Relaxed surfaces of CuNbN2 (R-3m)

Miller indices refer to the conventional cell with roughly a = 3.1 Å, c = 17.4 Å. A slab's termination, or an adsorbate's site, needn't be the most stable one. Unless it was free, the lattice is the bulk crystal's, which may come from another functional.

A (01-12) slab (6 Cu, 12 N and 6 Nb atoms), relaxed in r2SCAN with the first 8 atoms held:
24
Lattice="3.1447 0 0 0 6.0616 0 0 0 28.8711" pbc="T T F"
N 0 1.048 12.587
Cu 0 2.799 13.136
Nb 1.572 5.829 13.136
N 0 4.55 13.686
N 1.572 0.232 15.185
Cu 1.572 1.983 15.735
Nb 0 5.014 15.735
N 1.572 3.734 16.284
N 0 2.745 7.481
Nb 1.572 1.763 8.125
Cu 0 4.456 8.168
N 0 0.221 8.435
N 1.572 1.848 10.065
Nb 0 0.369 10.439
Cu 1.572 3.626 10.444
N 1.572 5.326 11.084
N 0 5.517 17.787
Cu 0 1.156 18.427
Nb 1.572 4.413 18.432
N 0 2.933 18.806
N 1.572 4.561 20.436
Cu 1.572 0.325 20.703
Nb 0 3.019 20.746
N 1.572 2.036 21.39
